Relaxed point defects in Y4C5 (Pbam)

Each is one defect in a periodic cell, named by the atoms that it adds and removes. Nearby atoms may have rearranged, and its site needn't be the most stable one. Unless it was free, the lattice is the bulk crystal's, which may come from another functional.

N in place of one C atom (C39NY32), relaxed in r2SCAN:
72
Lattice="-6.5918 0 7.3465 0 0 -14.6931 0 -11.9634 0" pbc="T T T"
Y -1.536 -11.455 -12.88
C -0.866 -9.137 -12.873
C -0.773 -7.808 -12.862
Y -2.577 -8.333 -11.016
Y -0.709 -2.337 -11.029
Y -1.547 -11.453 -9.185
C -3.802 -10.091 -9.17
C -0.868 -9.127 -9.185
C -4.237 -8.837 -9.17
C -0.776 -7.804 -9.183
Y -1.747 -5.471 -9.182
C -2.421 -3.141 -9.185
C -2.518 -1.816 -9.19
Y -4.934 -0.539 -9.158
N -6.492 -11.941 -7.345
Y -5.87 -9.652 -7.345
Y -2.582 -8.322 -7.345
C -3.391 -5.968 -7.345
Y -4.008 -3.641 -7.345
Y -0.715 -2.339 -7.345
Y -1.547 -11.453 -5.505
C -3.804 -10.091 -5.521
C -0.869 -9.127 -5.506
C -4.237 -8.836 -5.52
C -0.776 -7.804 -5.508
Y -4.954 -6.521 -5.509
Y -1.747 -5.471 -5.508
C -6.103 -4.089 -5.521
C -2.421 -3.141 -5.506
C -5.653 -2.839 -5.522
C -2.518 -1.816 -5.501
Y -4.935 -0.539 -5.533
C -6.483 -11.95 -3.698
Y -5.874 -9.624 -3.685
Y -2.577 -8.333 -3.674
C -3.395 -5.968 -3.667
Y -4.009 -3.641 -3.675
Y -0.709 -2.337 -3.662
Y -1.536 -11.454 -1.81
C -3.752 -10.087 -1.843
C -0.865 -9.135 -1.817
C -4.237 -8.856 -1.837
C -0.773 -7.807 -1.829
Y -4.955 -6.528 -1.835
Y -1.747 -5.473 -1.836
C -6.109 -4.099 -1.836
C -2.418 -3.138 -1.824
C -5.645 -2.86 -1.838
C -2.497 -1.81 -1.821
Y -4.922 -0.542 -1.839
C -6.483 -11.949 0.001
Y -5.874 -9.627 0.001
Y -2.573 -8.335 0.001
C -3.398 -5.969 0.001
Y -4.011 -3.646 0.001
Y -0.708 -2.333 0.001
C -3.752 -10.086 1.845
C -4.237 -8.855 1.84
Y -4.955 -6.528 1.837
Y -1.747 -5.474 1.838
C -6.109 -4.099 1.839
C -2.418 -3.139 1.826
C -5.646 -2.859 1.84
C -2.498 -1.811 1.824
Y -4.922 -0.542 1.841
C -6.483 -11.949 3.701
Y -5.874 -9.624 3.687
C -3.395 -5.968 3.67
Y -4.009 -3.641 3.678
Y -4.954 -6.521 5.512
C -6.103 -4.088 5.524
C -5.653 -2.839 5.524
